Relaxed structures from a DFT study of acetylacetone (enol) adsorbed on aminated monoclinic HfO2(001), with 3.8 bridging NH2 and 3.8 bridging OH per nm²

They can include metastable forms and reference structures, such as a clean host or a free molecule. Learned potentials proposed many of the starting structures, and made any amorphous part.

A slab (C5H32Hf32N8O66), relaxed in r2SCAN+rVV10 with the first 40 atoms held:
143
Lattice="10.179 0 0 0 10.3684 0 0 0 33" pbc="T T F"
H 4.284 1.05 5.001
H 9.373 1.047 5
H 4.287 6.232 5
H 9.374 6.232 5.001
H 3.098 2.048 5.49
H 8.188 2.046 5.488
H 3.101 7.231 5.486
H 8.187 7.23 5.488
N 3.767 1.36 5.815
N 8.857 1.359 5.814
N 3.769 6.543 5.813
N 8.856 6.543 5.814
O 4.429 3.962 6.258
O 9.518 3.962 6.258
O 4.428 9.146 6.258
O 9.518 9.146 6.258
H 0.518 0.019 6.366
H 5.608 0.019 6.365
H 0.519 5.203 6.365
H 5.607 5.203 6.369
O 1.145 0.739 6.639
O 6.234 0.739 6.64
O 1.146 5.925 6.638
O 6.234 5.923 6.642
Hf 2.993 4.974 7.156
Hf 8.082 4.974 7.157
Hf 2.992 10.159 7.157
Hf 8.082 10.158 7.157
Hf 5.071 2.413 7.383
Hf 10.161 2.412 7.382
Hf 5.071 7.597 7.383
Hf 10.16 7.596 7.383
O 1.775 3.385 7.637
O 6.864 3.384 7.637
O 1.775 8.568 7.637
O 6.864 8.569 7.637
O 3.574 1.24 8.471
O 8.664 1.239 8.471
O 3.574 6.424 8.47
O 8.663 6.423 8.471
O 4.039 3.896 8.769
O 9.129 3.896 8.769
O 4.043 9.082 8.772
O 9.124 9.081 8.781
O 0.778 1.69 9.33
O 5.875 1.69 9.332
O 0.783 6.876 9.326
O 5.869 6.88 9.328
Hf 2.463 2.773 9.65
Hf 7.558 2.776 9.659
Hf 2.466 7.96 9.652
Hf 7.547 7.967 9.663
Hf 4.713 0.216 10.114
Hf 9.783 0.223 10.116
Hf 4.694 5.407 10.103
Hf 9.787 5.407 10.105
O 1.318 4.301 10.358
O 6.412 4.304 10.353
O 1.32 9.488 10.355
O 6.421 9.489 10.387
O 3.135 1.33 11.043
O 3.128 6.517 11.041
O 8.214 6.521 11.045
O 8.208 1.333 11.077
O 3.615 3.84 11.318
O 8.715 3.833 11.318
O 3.632 9.021 11.319
O 8.715 9.032 11.355
O 0.339 0.863 12.011
O 5.435 0.863 12.029
O 0.329 6.049 12.01
O 5.434 6.053 11.998
Hf 7.159 4.965 12.242
Hf 2.045 4.946 12.258
Hf 2.052 10.119 12.256
Hf 7.166 10.142 12.316
Hf 4.258 2.389 12.697
Hf 9.373 2.386 12.735
Hf 4.303 7.585 12.71
Hf 9.376 7.593 12.733
O 0.88 3.469 13.027
O 5.958 3.482 13.006
O 0.913 8.617 13.001
O 6.016 8.633 13.025
O 2.684 1.268 13.597
O 2.723 6.451 13.596
O 7.799 6.463 13.61
O 7.786 1.282 13.704
O 3.175 3.929 13.89
O 8.26 3.953 13.861
O 3.195 9.114 13.871
O 8.319 9.147 13.973
O 4.926 1.828 14.711
O 10.05 1.818 14.722
O 4.969 6.987 14.736
O 10.067 6.97 14.74
Hf 6.707 2.81 14.898
Hf 1.7 7.9 14.949
Hf 1.677 2.748 14.989
Hf 6.781 7.934 14.983
Hf 3.735 0.203 15.198
Hf 3.754 5.384 15.211
Hf 8.843 5.377 15.215
Hf 8.896 0.241 15.391
O 0.552 9.578 15.609
O 5.572 9.593 15.635
O 0.521 4.433 15.704
O 5.625 4.47 15.673
H 6.171 10.325 15.943
H 1.147 5.152 15.989
H 6.254 5.185 15.977
H 1.137 10.281 15.99
O 2.32 1.212 16.131
O 2.317 6.377 16.128
O 7.415 6.379 16.136
O 7.159 1.187 16.152
N 8.066 3.739 16.479
N 3 3.807 16.55
N 3.002 8.967 16.512
N 7.999 8.975 16.602
H 8.766 3.063 16.776
H 3.704 8.29 16.789
H 3.665 3.114 16.874
H 8.662 8.277 16.923
H 7.184 1.397 17.161
O 9.475 1.001 17.336
H 7.548 3.979 17.318
H 2.487 4.119 17.366
H 2.504 9.222 17.354
H 7.477 9.257 17.426
H 1.65 0.573 18.303
H 0.788 9.407 18.473
C 9.726 0.743 18.564
O 6.892 1.775 18.551
C 0.854 0.065 18.853
C 8.891 1.055 19.633
C 7.579 1.587 19.584
H 1.082 0.026 19.916
H 9.293 0.866 20.619
C 6.922 1.957 20.892
H 6.707 3.028 20.881
H 5.961 1.444 20.967
H 7.533 1.724 21.761

A slab (C5H32Hf32N8O66), relaxed in r2SCAN+rVV10 with the first 40 atoms held:
143
Lattice="10.179 0 0 0 10.3684 0 0 0 33" pbc="T T F"
H 4.284 1.05 5.001
H 9.373 1.047 5
H 4.287 6.232 5
H 9.374 6.232 5.001
H 3.098 2.048 5.49
H 8.188 2.046 5.488
H 3.101 7.231 5.486
H 8.187 7.23 5.488
N 3.767 1.36 5.815
N 8.857 1.359 5.814
N 3.769 6.543 5.813
N 8.856 6.543 5.814
O 4.429 3.962 6.258
O 9.518 3.962 6.258
O 4.428 9.146 6.258
O 9.518 9.146 6.258
H 0.518 0.019 6.366
H 5.608 0.019 6.365
H 0.519 5.203 6.365
H 5.607 5.203 6.369
O 1.145 0.739 6.639
O 6.234 0.739 6.64
O 1.146 5.925 6.638
O 6.234 5.923 6.642
Hf 2.993 4.974 7.156
Hf 8.082 4.974 7.157
Hf 2.992 10.159 7.157
Hf 8.082 10.158 7.157
Hf 5.071 2.413 7.383
Hf 10.161 2.412 7.382
Hf 5.071 7.597 7.383
Hf 10.16 7.596 7.383
O 1.775 3.385 7.637
O 6.864 3.384 7.637
O 1.775 8.568 7.637
O 6.864 8.569 7.637
O 3.574 1.24 8.471
O 8.664 1.239 8.471
O 3.574 6.424 8.47
O 8.663 6.423 8.471
O 4.043 3.898 8.771
O 9.125 3.896 8.781
O 4.042 9.08 8.771
O 9.124 9.079 8.777
O 0.782 1.692 9.322
O 5.874 1.691 9.33
O 0.78 6.877 9.326
O 5.871 6.878 9.33
Hf 2.463 2.778 9.648
Hf 7.55 2.782 9.665
Hf 2.467 7.956 9.651
Hf 7.55 7.964 9.661
Hf 4.709 0.216 10.109
Hf 9.784 0.227 10.103
Hf 4.707 5.403 10.111
Hf 9.783 5.412 10.112
O 1.321 4.312 10.349
O 6.42 4.308 10.374
O 1.32 9.485 10.351
O 6.416 9.481 10.383
O 3.135 1.332 11.038
O 3.138 6.519 11.045
O 8.214 1.339 11.058
O 8.209 6.527 11.061
O 3.62 3.842 11.315
O 3.626 9.021 11.323
O 8.714 9.034 11.345
O 8.715 3.855 11.354
O 0.343 0.869 11.984
O 5.435 0.858 12.014
O 5.438 6.047 12.023
O 0.336 6.061 12.008
Hf 2.044 10.119 12.249
Hf 2.048 4.947 12.252
Hf 7.165 4.958 12.297
Hf 7.165 10.14 12.3
Hf 4.272 2.387 12.683
Hf 9.386 2.393 12.723
Hf 4.293 7.579 12.711
Hf 9.359 7.593 12.728
O 0.914 3.447 12.987
O 5.987 3.448 12.995
O 0.898 8.627 13.009
O 5.989 8.648 13.042
O 2.704 1.253 13.589
O 7.794 1.3 13.642
O 2.713 6.445 13.605
O 7.807 6.474 13.647
O 3.196 3.926 13.89
O 3.183 9.103 13.881
O 8.267 3.962 13.976
O 8.288 9.16 13.956
O 10.1 1.763 14.642
O 4.934 1.807 14.686
O 10.057 6.961 14.723
O 4.944 6.998 14.751
Hf 1.7 2.705 14.947
Hf 6.708 2.747 14.923
Hf 1.687 7.921 14.942
Hf 6.759 7.958 14.986
Hf 3.751 0.186 15.203
Hf 3.748 5.383 15.214
Hf 8.869 5.441 15.32
Hf 8.821 0.311 15.355
O 0.537 4.356 15.611
O 0.507 9.539 15.636
O 5.614 4.435 15.669
O 5.591 9.625 15.702
H 1.164 5.068 15.896
H 6.244 5.176 15.925
H 6.209 0.01 15.966
O 2.37 1.216 16.144
O 7.209 1.228 16.124
O 2.276 6.367 16.137
O 7.309 6.373 16.14
H 1.068 10.226 16.054
O 8.092 3.671 16.545
N 2.973 8.966 16.533
N 3.003 3.808 16.559
N 8.036 8.998 16.584
H 3.647 3.089 16.869
H 3.649 8.282 16.852
H 8.788 8.375 16.851
O 9.745 1.129 17.204
H 2.46 9.277 17.35
H 2.47 4.094 17.372
H 0.536 6.367 17.39
H 7.53 9.246 17.427
N 9.766 5.999 17.496
C 7.98 3.558 17.839
H 9.195 6.662 18.008
H 9.839 5.153 18.056
H 5.94 3.99 18.173
H 6.952 5.407 18.152
C 9.758 1.786 18.26
C 6.912 4.372 18.503
C 8.826 2.803 18.627
H 1.612 1.488 18.706
C 0.661 1.421 19.243
H 0.538 0.378 19.542
H 6.969 4.315 19.588
H 8.754 2.983 19.694
H 0.678 2.057 20.126

A slab (C5H32Hf32N8O66), relaxed in r2SCAN+rVV10 with the first 40 atoms held:
143
Lattice="10.179 0 0 0 10.3684 0 0 0 33" pbc="T T F"
H 4.284 1.05 5.001
H 9.373 1.047 5
H 4.287 6.232 5
H 9.374 6.232 5.001
H 3.098 2.048 5.49
H 8.188 2.046 5.488
H 3.101 7.231 5.486
H 8.187 7.23 5.488
N 3.767 1.36 5.815
N 8.857 1.359 5.814
N 3.769 6.543 5.813
N 8.856 6.543 5.814
O 4.429 3.962 6.258
O 9.518 3.962 6.258
O 4.428 9.146 6.258
O 9.518 9.146 6.258
H 0.518 0.019 6.366
H 5.608 0.019 6.365
H 0.519 5.203 6.365
H 5.607 5.203 6.369
O 1.145 0.739 6.639
O 6.234 0.739 6.64
O 1.146 5.925 6.638
O 6.234 5.923 6.642
Hf 2.993 4.974 7.156
Hf 8.082 4.974 7.157
Hf 2.992 10.159 7.157
Hf 8.082 10.158 7.157
Hf 5.071 2.413 7.383
Hf 10.161 2.412 7.382
Hf 5.071 7.597 7.383
Hf 10.16 7.596 7.383
O 1.775 3.385 7.637
O 6.864 3.384 7.637
O 1.775 8.568 7.637
O 6.864 8.569 7.637
O 3.574 1.24 8.471
O 8.664 1.239 8.471
O 3.574 6.424 8.47
O 8.663 6.423 8.471
O 4.039 3.894 8.767
O 9.13 3.896 8.771
O 4.035 9.082 8.786
O 9.129 9.082 8.781
O 0.783 1.688 9.329
O 5.871 1.689 9.332
O 0.782 6.877 9.325
O 5.873 6.878 9.321
Hf 2.465 2.776 9.652
Hf 7.557 2.774 9.655
Hf 2.458 7.964 9.664
Hf 7.55 7.965 9.657
Hf 4.7 0.224 10.116
Hf 9.794 0.22 10.119
Hf 4.699 5.408 10.098
Hf 9.783 5.41 10.104
O 1.316 4.302 10.359
O 6.413 4.303 10.355
O 1.33 9.487 10.386
O 6.411 9.485 10.375
O 3.13 1.337 11.05
O 3.128 6.524 11.044
O 8.216 6.528 11.047
O 8.228 1.336 11.05
O 3.621 3.847 11.313
O 8.712 3.847 11.322
O 8.717 9.033 11.348
O 3.629 9.037 11.371
O 0.357 0.866 12.025
O 5.434 0.866 12.021
O 5.429 6.049 11.987
O 0.337 6.061 12.002
Hf 2.051 4.958 12.251
Hf 7.149 4.956 12.261
Hf 2.076 10.14 12.301
Hf 7.13 10.104 12.296
Hf 4.297 2.414 12.699
Hf 9.362 2.39 12.703
Hf 4.309 7.575 12.724
Hf 9.364 7.586 12.721
O 0.872 3.482 13.025
O 5.987 3.483 13.025
O 0.919 8.638 13.03
O 6.015 8.593 13.016
O 2.738 1.294 13.622
O 7.792 1.255 13.61
O 7.822 6.435 13.621
O 2.699 6.465 13.612
O 3.177 3.95 13.867
O 8.278 3.91 13.888
O 8.286 9.081 13.942
O 3.208 9.139 14.026
O 10.034 1.821 14.727
O 4.94 1.9 14.721
O 5.009 6.904 14.663
O 10.121 6.965 14.718
Hf 1.661 2.757 14.949
Hf 6.79 2.753 14.982
Hf 1.686 7.94 14.95
Hf 6.73 7.917 15.09
Hf 8.858 0.193 15.216
Hf 3.771 5.371 15.197
Hf 8.9 5.368 15.189
Hf 3.797 0.331 15.312
O 5.693 9.74 15.423
O 0.583 4.464 15.722
O 5.644 4.456 15.72
O 0.548 9.615 15.672
H 1.166 0.008 15.925
H 6.268 0.046 15.871
H 1.198 5.172 16.026
H 6.286 5.156 15.989
O 2.174 1.207 16.101
O 7.441 1.233 16.136
O 7.568 6.387 16.173
O 2.435 6.483 16.16
N 3.024 3.784 16.529
N 8.124 3.797 16.534
N 8.095 9.052 16.624
O 2.951 9.095 16.675
H 3.711 3.094 16.814
H 8.768 3.076 16.837
H 8.701 8.316 16.968
H 4.571 7.442 17.152
N 5.544 7.721 17.244
O 4.589 0.937 17.279
H 2.492 4.024 17.358
H 7.632 4.116 17.359
H 7.631 9.462 17.426
H 6.056 7.026 17.776
H 5.532 8.591 17.766
C 2.671 9.181 17.934
H 0.661 8.556 17.967
H 1.816 7.25 18.177
C 4.229 0.684 18.459
C 1.6 8.281 18.459
C 3.309 10.049 18.815
H 5.903 1.629 19.361
H 4.422 2.568 19.407
C 4.826 1.558 19.524
H 1.481 8.378 19.535
H 3.034 9.975 19.858
H 4.617 1.205 20.532
